Relaxed crystal structures

Ag4VO4 (I-4), relaxed in r2SCAN:
{"group": "I-4", "cell": {"a": 7.847, "c": 4.314}, "sites": [["Ag", "8g", 0.0733, 0.338, 0.4972], ["V", "2a", 0, 0, 0], ["O", "8g", 0.1057, 0.8488, 0.7826]]}

AgHgO2 (P-1), relaxed in r2SCAN:
{"group": "P-1", "cell": {"a": 3.754, "b": 5.537, "c": 5.86, "alpha": 91.65, "beta": 93.99, "gamma": 90.75}, "sites": [["Ag", "1a", 0, 0, 0], ["Ag", "1g", 0, 0.5, 0.5], ["Hg", "1e", 0.5, 0.5, 0], ["Hg", "1f", 0.5, 0, 0.5], ["O", "2i", 0.1414, 0.2962, 0.7978], ["O", "2i", 0.1813, 0.2074, 0.2957]]}

BaAgO2 (Cmcm), relaxed in r2SCAN:
{"group": "Cmcm", "cell": {"a": 3.84, "b": 17.43, "c": 4.327}, "sites": [["Ba", "4c", 0, 0.3317, 0.25], ["Ag", "4c", 0, 0.0629, 0.25], ["O", "4c", 0, 0.1825, 0.25], ["O", "4c", 0, 0.9418, 0.25]]}

AgHgO2 (C2/m), relaxed in r2SCAN:
{"group": "C2/m", "cell": {"a": 6.436, "b": 3.328, "c": 6.199, "beta": 113.55}, "sites": [["Hg", "2a", 0, 0, 0], ["Ag", "2d", 0, 0.5, 0.5], ["O", "4i", 0.888, 0, 0.2629]]}
